Relaxed structures: AuCa on amorphous HfO2

The learned potential PET-MAD made the oxide and the electrode by melting and quenching. DFT then relaxed the atoms toward forces of 0.1 eV/Å.

A periodic stack of oxide and electrode (Au20Ca20Hf42O84), relaxed in r2SCAN:
166
Lattice="10.5 0 0 0 10.5 0 0 0 24.6032" pbc="T T T"
O 9.028 3.178 0.14
Hf 4.054 5.783 0.119
Hf 5.546 0.168 0.355
O 1.393 2.245 0.83
O 7.082 9.238 0.915
Hf 7.041 7.098 0.986
O 0.466 7.9 1.237
O 9.159 0.87 1.527
O 0.746 4.77 1.55
O 5.657 5.749 1.529
O 3.493 4.319 1.551
O 3.253 6.879 1.729
O 4.69 9.505 1.892
Hf 10.459 9.773 1.979
O 6.151 1.17 2.076
O 8.721 6.581 2.197
Hf 2.014 3.334 2.461
O 1.907 9.998 2.473
Hf 0.157 6.358 2.577
O 6.626 7.673 2.94
Hf 3.289 8.533 2.941
Hf 6.769 9.678 3.004
Hf 4.355 5.459 3.077
Hf 9.079 2.027 3.238
O 9.032 8.979 3.217
O 3.159 1.823 3.325
Hf 5.152 1.833 3.631
O 0.319 3.11 3.643
O 5.445 3.86 3.641
O 10.476 0.497 3.702
O 1.332 7.519 3.821
O 7.829 0.708 4.019
O 8.093 3.612 3.986
O 2.687 4.611 4.036
O 4.272 7.135 4.222
Hf 8.192 7.219 4.239
O 5.235 10.412 4.322
O 9.761 5.781 4.375
Hf 1.849 0.575 4.482
O 2.789 9.378 4.847
O 7.32 8.977 5.035
O 6.743 6.17 5.281
Hf 9.159 10.168 5.294
Hf 9.777 3.952 5.39
Hf 6.603 4.083 5.383
O 5.957 2.108 5.538
O 9.526 1.911 5.613
Hf 1.3 8.154 5.745
O 9.631 8.12 5.754
O 2.344 1.986 5.869
Hf 2.681 3.897 5.999
O 0.719 10.136 6.043
O 4.645 4.701 6.183
Hf 4.826 6.867 6.213
Hf 6.01 10.484 6.229
O 0.885 4.527 6.474
O 8.194 4.075 6.631
O 2.864 7.218 6.661
O 5.412 8.654 6.847
O 7.938 10.48 6.933
Ca 7.885 8.136 7.677
Ca 8.332 2.055 7.764
Ca 1.651 1.047 7.916
Au 4.565 0.92 8.446
Ca 4.827 3.9 8.511
Ca 0.848 5.15 8.703
Ca 3.829 8.546 8.703
Au 5.95 6.498 9.145
Au 10.352 2.342 9.793
Au 9.372 7.051 10.075
Au 3.384 5.82 10.28
Au 7.15 8.729 10.641
Ca 10.013 10.018 10.672
Au 2.824 10.42 10.79
Ca 5.938 0.979 10.965
Au 5.425 4.329 11.343
Ca 2.565 2.918 11.405
Au 10.422 4.403 11.556
Ca 1.276 6.96 11.846
Ca 4.671 8.03 12.152
Ca 7.947 5.822 12.396
Au 8.041 0.252 12.967
Au 7.015 2.895 12.964
Au 9.69 8.452 13.19
Au 1.631 4.537 13.839
Ca 1.896 10.048 13.787
Ca 9.819 2.618 13.905
Au 7.02 8.191 14.035
Ca 4.637 4.809 14.17
Au 2.656 7.169 14.483
Ca 5.692 1.353 15.018
Au 4.612 9.078 15.037
Au 7.507 4.518 15.301
Au 2.967 2.866 15.614
Ca 10.442 5.971 15.749
Ca 8.929 9.91 15.688
Au 0.84 1.274 16.169
Au 1.01 8.748 16.397
Ca 6.42 7.036 16.695
Ca 3.315 0.013 17.192
O 5.697 1.393 17.412
O 8.626 0.038 17.85
Hf 4.574 3.05 17.801
O 0.298 5.171 17.976
Hf 1.43 3.506 18.267
O 6.152 9.017 18.271
O 8.029 6.836 18.419
O 3.217 4.518 18.473
Hf 10.472 0.13 18.623
O 5.38 6.624 18.62
Hf 6.828 0.303 18.679
O 3.287 1.902 18.858
O 0.104 2.148 19.015
O 2.017 10.074 19.187
O 5.699 4.009 19.284
Hf 9.599 6.084 19.309
O 10.252 8.584 19.516
Hf 6.688 7.737 19.737
Hf 4.294 5.578 19.822
O 7.601 1.7 20.019
O 8.98 4.26 19.981
Hf 1.663 8.297 20.244
O 5.317 0.519 20.276
O 2.595 6.529 20.325
Hf 3.379 0.581 20.415
Hf 7.162 3.559 20.515
O 1.335 3.714 20.49
O 7.456 9.593 20.525
O 10.083 0.442 20.711
Hf 10.167 2.534 21.023
O 0.237 6.417 21.016
O 8.339 7.167 20.995
O 3.382 9.139 21.062
O 5.302 7.178 21.182
Hf 9.328 9.07 21.448
O 3.783 4.478 21.509
Hf 1.759 5.218 21.823
Hf 6.844 0.715 21.866
O 5.848 2.611 21.973
O 0.901 8.898 21.957
O 2.849 1.46 22.12
O 7.402 4.833 22.065
O 8.371 2.394 22.254
O 10.258 4.244 22.393
Hf 9.112 6.063 22.594
Hf 4.375 8.265 22.638
O 8.439 10.306 22.799
Hf 4.083 3.029 22.893
O 5.518 9.965 22.969
O 0.377 1.886 23.097
O 2.891 6.843 23.21
O 9.489 7.946 23.232
O 2.411 4.095 23.576
Hf 7.256 3.706 23.709
O 0.541 5.997 23.709
Hf 1.026 8.038 23.859
O 2.754 9.374 23.897
Hf 2.047 0.787 23.975
O 5.273 4.192 24.047
Hf 9.156 1.151 24.098
O 6.959 1.492 24.107
O 5.378 7.279 24.15
Hf 0.448 3.856 24.316
O 7.965 5.674 24.303
O 3.962 1.454 24.445
O 0.291 10.171 24.526

A periodic stack of oxide and electrode (Au20Ca20Hf42O84), relaxed in r2SCAN:
166
Lattice="10.5 0 0 0 10.5 0 0 0 25.1825" pbc="T T T"
O 0.609 1.38 0.091
O 6.332 9.055 0.081
O 8.96 8.324 0.215
Hf 7.371 0.286 0.29
O 4.176 1.666 0.537
O 7.027 2.238 0.692
O 0.694 6.115 0.708
Hf 2.208 7.672 0.699
O 3.552 9.262 0.693
O 9.055 0.145 1.367
O 5.439 4.062 1.62
O 3.793 6.861 1.656
O 6.516 7.002 1.652
O 9.443 3.441 1.837
Hf 5.115 8.631 1.829
O 2.062 0.816 2.03
Hf 10.476 1.551 2.018
O 1.244 8.669 2.115
O 6.203 10.443 2.102
Hf 9.702 8.774 2.227
Hf 10.344 5.144 2.441
O 9.111 6.716 2.386
Hf 7.229 3.11 2.634
Hf 3.936 5.058 2.633
Hf 4.022 1.327 2.679
O 1.812 5.455 3.009
O 3.266 3.203 3.113
O 3.911 9.795 3.27
O 10.441 0.028 3.393
O 8.069 8.901 3.378
O 8.387 1.672 3.588
O 5.84 1.938 3.627
Hf 7.343 6.871 3.556
O 7.633 4.78 3.692
O 0.533 2.515 3.825
O 5.718 8.105 3.836
Hf 1.814 9.752 3.904
Hf 7.123 0.112 4.008
O 4.932 5.532 4.197
O 0.129 8.066 4.181
O 10.219 5.178 4.517
O 2.966 1.125 4.579
O 2.702 7.932 4.592
Hf 1.338 6.438 4.899
Hf 2.17 3.033 4.978
Hf 9.963 1.413 5.269
O 8.251 7.02 5.394
Hf 4.443 8.501 5.379
O 5.819 10.231 5.567
O 8.501 10.344 5.645
O 2.535 4.99 5.659
O 0.662 10.084 5.74
Hf 8.533 4.867 5.801
O 4.056 3.01 5.997
Hf 9.706 8.553 5.952
O 8.874 2.926 6.1
Hf 4.665 4.97 6.149
Hf 4.445 1.056 6.289
O 6.588 4.53 6.293
O 1.075 2.111 6.37
O 3.386 9.859 6.465
O 0.536 7.106 6.584
O 4.752 7.021 6.652
Ca 7.223 10.092 7.734
Ca 1.582 0.215 7.775
Ca 7.176 3.111 8.055
Au 8.471 5.74 8.597
Ca 0.752 6.618 8.717
Au 9.761 9.103 8.826
Au 4.703 0.954 8.946
Ca 5.111 6.946 8.954
Au 9.058 1.128 9.743
Ca 3.715 3.641 10.02
Au 6.559 4.763 10.576
Au 5.289 9.346 10.687
Ca 9.539 3.962 10.805
Ca 8.011 7.89 11.039
Au 0.545 8.303 11.29
Ca 6.594 1.502 11.411
Au 3.501 1.084 11.549
Au 5.025 6.833 12.045
Au 1.657 3.111 12.272
Ca 0.118 0.497 12.467
Ca 2.07 6.058 12.72
Au 7.766 9.887 13.209
Ca 3.739 9.296 13.533
Ca 7.027 5.06 13.64
Au 10.093 4.631 13.673
Ca 4.118 2.771 14.225
Au 7.17 2.187 14.306
Au 6.328 7.809 14.503
Ca 9.581 7.624 14.656
Au 1.361 1.858 15.018
Au 4.308 5.758 14.976
Au 9.436 0.209 15.284
Au 2.029 7.459 15.413
Ca 6.501 10.353 15.939
Ca 9.344 3.084 16.122
Au 3.603 0.735 16.465
Au 6.591 3.995 16.583
Ca 1.155 9.99 16.988
Ca 2.361 4.922 17.454
Ca 5.645 6.8 17.457
O 6.527 0.114 18.152
O 8.823 2.693 18.381
Hf 6.87 2.039 18.683
O 1.673 3.107 18.674
O 4.882 2.616 18.814
Hf 8.114 4.984 18.933
O 4.317 5.484 18.957
O 4.511 8.174 18.96
Hf 3.045 1.68 19.131
O 0.929 0.603 19.173
O 1.719 6.264 19.199
O 7.244 6.745 19.24
O 10.021 4.717 19.537
Hf 10.469 2.608 19.622
Hf 5.345 9.891 19.637
O 9.619 8.071 19.965
O 6.996 3.737 20.068
Hf 3.358 7.003 20.087
O 3.647 0.105 20.153
Hf 4.941 4.154 20.279
O 6.474 1.074 20.534
O 9.288 1.162 20.636
Hf 0.258 6.396 20.584
Hf 10.399 9.938 20.552
O 1.661 8.226 20.787
O 3.551 2.807 20.914
Hf 7.843 7.717 21.017
O 6.119 8.875 21.211
O 3.493 5.261 21.413
O 8.669 5.885 21.389
O 0.832 2.606 21.457
O 8.669 9.562 21.716
O 5.969 5.422 21.788
O 1.083 5.291 22.009
O 3.947 7.711 22.016
Hf 7.644 1.285 22.139
Hf 2.369 3.587 22.357
O 0.624 10.216 22.397
O 8.876 2.942 22.588
Hf 7.649 4.569 22.736
O 0.055 7.52 22.748
Hf 2.135 8.572 22.754
O 6.403 2.857 23.042
Hf 4.486 5.888 23.133
O 7.638 7.91 23.155
Hf 5.417 9.074 23.199
O 2.264 1.784 23.443
Hf 0.115 1.91 23.35
O 3.571 9.89 23.405
O 6.455 0.292 23.499
Hf 9.556 9.075 23.581
O 8.942 0.589 23.857
O 0.688 3.783 23.945
O 3.808 4.117 23.897
Hf 0.32 5.718 23.93
O 2.411 6.817 23.951
O 8.792 5.598 24.172
O 5.282 7.32 24.213
O 6.328 5.076 24.358
O 1.218 9.156 24.599
Hf 5.418 3.194 24.868
Hf 2.528 0.512 25.038
Hf 7.266 6.985 24.958

A periodic stack of oxide and electrode (Au20Ca20Hf42O84), relaxed in r2SCAN:
166
Lattice="10.5 0 0 0 10.5 0 0 0 25.0935" pbc="T T T"
Hf 0.915 4.974 0.192
O 5.977 0.92 0.356
O 10.028 7.035 0.675
Hf 6.463 9.526 0.788
Hf 10.001 1.304 1.041
O 9.751 4.468 1.118
O 7.168 5.625 1.129
O 1.904 6.511 1.211
O 8.067 2.362 1.345
O 5.324 3.374 1.347
O 4.466 6.385 1.282
O 2.557 3.99 1.371
O 2.638 9.183 1.382
O 3.582 1.058 1.699
Hf 0.761 8.236 1.695
O 7.656 8.086 1.786
O 10.072 9.946 1.848
Hf 5.806 1.705 2.327
O 0.609 2.265 2.32
Hf 8.156 4.181 2.28
O 5.203 8.777 2.261
Hf 6.048 6.839 2.428
O 7.183 0.081 2.548
Hf 3.095 5.591 2.779
Hf 2.481 2.32 2.937
Hf 3.524 9.677 3.176
Hf 8.641 9.38 3.326
O 10.183 7.933 3.401
O 2.325 7.871 3.45
O 3.854 3.833 3.64
O 6.776 2.904 3.651
O 7.153 5.588 3.686
O 1.956 0.396 3.777
O 4.697 0.867 3.859
O 9.251 3.815 3.96
O 1.511 5.438 4.048
O 4.655 6.305 3.981
O 9.312 0.449 4.51
O 1.736 2.694 4.919
Hf 0.999 7.453 4.947
O 7.878 8.202 4.862
O 4.278 9.118 5.019
Hf 5.369 4.38 5.125
Hf 8.068 2.346 5.195
Hf 0.341 4.221 5.208
Hf 0.674 0.748 5.385
Hf 7.999 6.267 5.431
O 10.007 6.096 5.65
O 0.804 9.28 5.723
Hf 4.855 0.487 5.902
O 6.884 0.865 5.905
O 4.817 2.576 6.041
O 7.328 4.037 5.989
Hf 4.372 7.362 6.031
O 9.898 2.498 6.123
O 6.077 6.2 6.153
O 3.89 4.886 6.438
O 2.84 0.882 6.469
O 2.418 7.258 6.464
Hf 2.946 2.986 6.769
Ca 7.898 9.572 6.826
O 1.245 4.241 7.053
Ca 2.218 9.421 7.684
Au 5.228 8.931 8.136
Ca 2.49 5.8 8.338
Au 10.174 0.232 8.442
Ca 10.207 3.131 8.459
Ca 6.455 5.962 8.47
Ca 5.737 1.3 9.491
Au 2.959 2.832 9.528
Au 7.429 3.635 10.212
Ca 8.668 8.733 10.358
Au 4.761 4.773 10.515
Au 1.329 7.999 10.456
Au 8.802 1.244 10.674
Ca 1.414 0.592 10.911
Ca 4.501 7.843 11.17
Au 4.299 2.125 11.971
Ca 2.379 4.617 12.292
Ca 6.91 0.513 12.961
Ca 6.43 4.723 12.987
Au 7.152 7.922 12.992
Au 10.108 0.673 13.257
Ca 10.469 8.088 13.475
Ca 3.037 0.657 14.147
Au 4.24 6.6 14.189
Au 0.885 2.887 14.523
Au 5.446 2.41 14.827
Au 1.611 5.748 14.949
Au 5.224 9.248 14.975
Au 8.393 2.221 15.056
Au 8.187 9.524 15.227
Ca 9.631 4.748 16.203
Ca 6.669 6.958 16.242
Au 10.176 7.935 16.347
Ca 0.201 0.496 16.395
Ca 3.154 3.677 16.549
Ca 2.684 7.978 16.646
Au 6.771 3.928 16.827
Au 3.74 0.655 17.067
Ca 6.758 0.658 17.286
O 4.091 4.471 18.442
O 9.651 5.029 18.538
O 3.864 7.916 18.524
O 0.56 0.362 18.611
O 6.706 6.813 18.554
O 1.487 3.317 18.687
O 1.263 7.082 18.656
O 6.13 9.811 19.03
O 7.207 2.045 19.135
Hf 7.793 5.176 19.243
Hf 5.247 2.965 19.261
Hf 1.036 5.218 19.288
Hf 0.476 8.851 19.275
O 9.025 9.105 19.405
Hf 4.413 6.223 19.467
Hf 1.489 1.688 19.748
Hf 4.235 9.619 19.655
Hf 7.283 8.355 19.848
O 3.711 1.618 19.943
O 5.858 4.859 20.233
O 2.115 9.687 20.396
O 2.856 5.612 20.58
O 8.279 6.611 20.63
O 5.167 7.86 20.627
Hf 8.102 2.057 20.877
O 10.204 1.837 20.997
O 8.1 4 21.089
O 0.434 4.901 21.152
O 0.369 7.832 21.18
O 5.868 2.471 21.298
O 2.108 2.591 21.664
O 4.688 10.227 21.677
O 7.212 9.002 21.779
Hf 4.058 1.696 22.047
Hf 9.692 6.276 22.102
Hf 6.354 4.642 22.315
Hf 2.243 4.712 22.387
Hf 1.576 8.943 22.386
O 7.726 1.06 22.61
O 4.197 3.897 22.587
Hf 5.367 8.373 22.631
O 10.4 10.246 22.698
O 5.671 6.387 22.844
O 3.292 7.824 22.758
O 2.405 0.331 22.888
Hf 0.687 1.697 23.035
Hf 8.554 9.633 23.16
O 8.236 5.469 23.365
O 9.345 7.821 23.375
O 0.79 5.912 23.456
O 1.401 3.474 23.916
O 6.299 3.499 23.997
O 3.887 1.856 24.171
O 9.532 2.187 24.227
O 3.144 5.441 24.234
O 6.976 8.331 24.281
Hf 7.488 1.942 24.46
O 1.629 8.668 24.452
O 4.565 9.108 24.609
Hf 4.236 3.712 24.842
Hf 3.228 7.409 24.844
Hf 8.273 6.799 24.932
Hf 2.96 0.123 24.97
O 1.127 0.931 25.023
O 8.301 10.464 24.995

A periodic stack of oxide and electrode (Au20Ca20Hf42O84), relaxed in r2SCAN:
166
Lattice="10.5 0 0 0 10.5 0 0 0 24.6689" pbc="T T T"
Hf 5.773 4.581 0.049
O 9.556 0.502 0.162
O 4.885 0.588 0.219
O 9.032 8.604 0.195
Hf 3.268 1.909 0.447
Hf 3.627 7.37 0.632
Hf 7.484 7.324 0.675
O 1.339 1.326 0.831
O 9.436 6.241 0.989
O 9.139 3.007 1.115
O 7.265 0.034 1.165
O 5.542 8.03 1.229
O 4.396 5.576 1.252
O 1.886 6.414 1.266
O 3.244 9.096 1.579
O 7.055 5.498 1.675
O 0.649 9.482 1.793
Hf 7.432 2.053 1.893
Hf 5.273 9.996 1.911
O 2.942 3.28 2.002
O 5.758 3.317 1.951
Hf 9.135 9.652 2.062
Hf 9.142 4.797 2.325
O 3.639 0.924 2.421
O 7.808 8.199 2.578
Hf 2.572 5.162 2.795
O 0.505 4.254 2.939
Hf 2.101 10.243 2.969
O 8.836 0.795 3.164
O 6.045 1.117 3.235
Hf 5.572 5.394 3.185
O 8.113 3.306 3.404
O 3.942 6.655 3.385
Hf 4.344 2.711 3.528
O 5.073 9.279 3.814
O 8.687 5.838 3.931
O 9.805 8.938 4.007
O 1.306 1.153 4.164
Hf 0.724 3.056 4.536
O 1.623 6.454 4.496
Hf 7.93 7.577 4.525
O 2.362 9.072 4.645
O 2.623 3.881 4.657
O 5.817 3.924 4.679
O 6.084 6.843 4.862
Hf 4.176 7.842 5.006
Hf 9.085 0.243 5.14
Hf 5.726 0.174 5.187
O 4.178 1.436 5.183
Hf 7.676 3.299 5.334
Hf 0.639 7.988 5.287
O 7.51 9.477 5.261
O 9.632 2.211 5.619
O 7.249 1.425 5.737
O 0.217 4.575 5.834
O 9.246 7.376 6.142
Ca 2.532 0.376 6.334
Hf 2.183 5.279 6.298
O 0.113 9.955 6.299
O 3.863 6.382 6.37
O 4.622 9.396 6.411
O 7.898 4.836 6.607
Hf 9.649 5.628 7.14
O 1.037 6.964 7.072
Ca 5.794 5.562 7.263
Ca 10.244 1.736 8.039
Ca 10.101 8.803 8.189
Au 1.694 3.941 8.578
Ca 4.865 9.262 8.737
Au 7.746 10.379 8.918
Au 7.497 2.673 9.063
Au 2.02 10.13 9.413
Ca 1.838 6.716 9.685
Ca 4.29 3.071 9.852
Au 4.896 6.551 10.029
Ca 9.715 4.276 10.483
Ca 7.809 7.469 10.565
Au 1.575 2.113 10.665
Au 6.734 4.676 10.926
Au 3.458 8.583 11.415
Ca 7.597 0.909 11.687
Ca 0.697 9.535 12.31
Au 10.254 6.545 12.362
Au 10.195 2.047 12.715
Au 4.97 3.463 12.72
Ca 3.954 0.547 13.151
Ca 1.936 4.072 13.182
Au 8.496 8.637 13.24
Ca 5.198 6.812 13.343
Ca 8.113 4.197 13.538
Au 2.244 7.027 13.584
Au 6.423 1.951 14.567
Au 6.269 9.644 14.6
Au 1.539 0.842 14.812
Au 7.742 6.625 15.03
Ca 9.022 0.659 15.098
Au 3.779 2.925 15.3
Au 3.603 5.784 15.8
Ca 2.348 8.531 16.21
Ca 6.156 4.262 16.791
Ca 5.035 0.745 16.961
Ca 6.037 7.794 17.017
Au 2.012 2.146 17.233
O 9.241 1.192 17.263
O 0.726 8.843 17.898
O 8.015 4.096 18.194
O 3.84 8.074 18.156
Hf 0.302 0.294 18.269
O 6.038 2.26 18.408
O 5.94 5.913 18.547
Hf 8.145 2.195 18.638
O 1.728 5.797 18.597
Hf 3.867 6.031 18.693
O 6.275 9.243 18.798
Hf 0.285 7.173 19.045
O 8.705 7.48 19.005
O 4.034 0.458 19.061
O 3.606 4.112 19.19
Hf 1.355 3.817 19.374
O 9.049 10.326 19.396
Hf 7.833 5.613 19.542
O 10.07 2.532 19.65
Hf 4.482 2.329 19.812
O 9.938 5.336 19.813
Hf 4.411 9.167 19.752
O 0.947 0.377 20.234
Hf 7.69 8.917 20.159
O 7.702 1.67 20.582
O 2.562 2.546 20.684
O 3.979 6.975 20.678
O 0.996 7.733 20.7
O 7.154 7.024 20.927
Hf 9.651 0.934 21.097
O 7.913 4.448 21.252
O 1.361 4.509 21.314
O 5.774 9.098 21.344
O 5.269 3.359 21.359
O 3.061 9.419 21.383
O 4.335 1.063 21.678
Hf 2.268 0.842 21.753
Hf 9.907 4.677 21.89
O 8.665 9.756 21.861
Hf 2.454 7.538 22.004
Hf 7.012 2.761 22.184
Hf 5.833 7.082 22.427
O 9.317 2.547 22.531
Hf 3.215 4.085 22.46
O 9.91 6.443 22.648
O 0.433 0.546 22.766
O 6.659 0.818 22.946
O 4.857 5.383 22.898
Hf 4.874 10.17 22.991
O 2.378 5.846 23.231
O 2.043 2.565 23.314
O 4.153 8.059 23.387
O 2.818 0.09 23.704
O 6.663 8.639 23.693
Hf 8.023 10.092 23.739
O 6.961 6.103 23.84
O 1.419 8.159 23.788
O 0.154 4.365 23.934
O 4.218 3.352 24.113
O 7.023 3.14 24.167
Hf 10.453 2.405 24.315
Hf 0.469 6.321 24.348
Hf 0.99 10.004 24.471

A periodic stack of oxide and electrode (Au20Ca20Hf42O84), relaxed in r2SCAN:
166
Lattice="10.5 0 0 0 10.5 0 0 0 25.131" pbc="T T T"
Hf 2.29 5.196 0.041
Hf 4.693 10.19 0.002
Hf 1.399 1.539 0.359
Hf 10.363 8.889 0.407
Hf 7.794 1.469 0.604
O 9.791 2.345 0.67
O 5.776 2.371 0.672
O 7.9 5.316 0.7
O 8.933 7.725 1.193
O 1.221 10.154 1.182
O 8.919 10.305 1.159
O 0.105 4.799 1.487
O 6.343 10.406 1.455
O 6.615 7.405 1.686
O 0.923 7.658 1.735
O 3.798 9.491 1.71
O 5.612 4.77 1.841
O 2.599 5.568 1.957
O 1.259 2.227 2.275
O 7.808 2.819 2.26
Hf 7.762 9.044 2.292
O 3.904 1.51 2.635
Hf 9.883 3.191 2.596
Hf 5.467 2.905 2.715
Hf 7.246 5.674 2.713
Hf 2.099 8.94 2.765
Hf 0.982 5.861 3.034
Hf 4.898 10.319 3.328
O 9.127 5.044 3.496
O 1.524 0.028 3.846
O 6.197 1.423 3.896
Hf 2.388 2.173 3.931
O 6.49 9.24 3.906
O 9.146 9.287 3.859
O 9.444 1.878 4.045
O 3.8 8.708 4.048
O 3.981 3.507 4.11
O 1.118 3.974 4.083
O 6.569 4.157 4.264
O 1.367 7.496 4.269
O 7.545 6.907 4.382
Hf 10.253 0.224 4.809
Hf 7.633 2.337 5.002
Hf 7.734 8.845 5.471
Hf 8.706 5.66 5.578
O 1.141 1.81 5.679
O 4.646 6.082 5.706
O 8.086 0.395 5.762
Hf 4.798 4.129 5.813
O 0.243 5.71 5.829
Hf 4.354 8.004 5.808
O 9.035 3.619 6.02
Hf 0.821 3.776 6.302
O 0.269 9.59 6.339
Hf 0.784 7.652 6.367
O 6.278 2.722 6.499
O 9.018 7.536 6.467
O 2.883 3.906 6.631
O 6.063 8.782 6.595
O 2.674 8.329 6.738
Ca 2.151 0.14 7.088
Ca 5.88 0.574 7.296
Ca 7.901 3.465 8.231
Ca 8.354 7.414 8.758
Ca 2.994 3.848 8.986
Au 0.121 4.379 8.951
Au 8.228 0.277 9.144
Au 0.943 7.12 9.104
Au 3.377 0.861 9.697
Au 5.547 2.594 9.885
Ca 0.243 1.633 10.407
Au 9.844 9.107 10.734
Au 2.826 6.048 10.917
Ca 6.206 10.171 11.036
Au 7.942 2.207 11.331
Ca 2.231 9.104 11.416
Ca 10.283 6.212 11.813
Au 7.604 7.603 11.799
Ca 6.35 4.888 11.91
Au 4.813 7.675 11.972
Au 1.378 3.768 12.254
Ca 3.888 2.154 12.405
Au 1.266 1.112 13.305
Au 6.688 1.122 13.642
Ca 9.175 9.686 13.661
Ca 2.977 5.898 13.767
Ca 9.265 3.207 13.881
Au 8.294 6.096 14.168
Ca 4.765 9.384 14.453
Au 5.333 3.426 14.554
Au 0.472 7.447 14.685
Au 1.856 9.82 15.398
Au 10.06 1.089 15.89
Ca 2.551 2.62 15.923
Au 4.14 5.24 16.237
Au 6.97 4.677 16.408
Ca 7.174 1.619 16.55
Ca 9.356 6.314 17.012
Ca 2.321 7.421 17.096
Hf 1.362 0.186 17.896
O 2.142 1.987 18.141
O 0.774 6.644 18.637
O 8.557 7.831 18.643
O 9.557 4.574 18.676
O 7.514 2.114 18.904
O 2.03 8.978 18.876
Hf 7.738 4.161 19.019
Ca 4.681 5.436 19.036
O 6.788 10.144 19.036
O 10.204 10.181 18.987
O 4.989 7.83 19.051
O 3.982 0.484 19.207
O 4.839 3.088 19.281
Hf 10.321 8.165 19.63
Hf 8.572 0.494 19.803
Hf 6.933 8.106 19.823
Hf 5.683 1.323 19.863
O 6.833 5.856 19.851
Hf 3.819 9.124 19.928
Hf 2.939 2.451 19.973
O 2.741 4.712 20.015
Hf 0.567 5.087 19.955
O 0.893 3.08 20.352
O 9.648 6.502 20.767
O 8.349 9.289 20.928
O 7.842 3.871 21.083
O 1.983 0.642 21.225
O 9.498 1.419 21.332
O 7.062 1.02 21.366
O 4.43 1.734 21.395
O 5.413 9.357 21.361
O 3.083 8.184 21.538
O 0.444 8.613 21.498
O 4.778 5.902 21.566
O 1.175 5.734 21.837
Hf 6.83 5.463 21.943
O 6.816 7.513 21.922
Hf 0.725 2.078 22.115
Hf 3.009 5.099 22.069
O 2.662 3.133 22.3
Hf 8.029 2.436 22.569
Hf 1.848 9.553 22.623
Hf 10.203 7.012 22.731
Hf 7.154 9.764 22.661
O 6.033 3.562 22.895
Hf 4.682 7.678 22.863
O 9.867 3.311 22.996
Hf 4.401 2.292 23.319
O 8.511 5.786 23.324
O 5.621 0.696 23.616
O 0.861 0.669 23.668
O 3.165 6.394 23.689
O 8.142 0.715 23.776
O 8.775 8.415 23.769
O 3.559 9.175 23.807
O 0.887 8.354 23.921
O 5.955 6.089 23.962
O 6.081 8.7 24.213
O 0.435 5.878 24.322
O 7.825 3.216 24.505
O 4.008 4.081 24.506
O 1.379 3.461 24.738
O 3.325 1.247 24.803
Hf 9.685 4.332 24.763
Hf 7.528 7.17 24.836
Hf 6.077 4.291 25.028
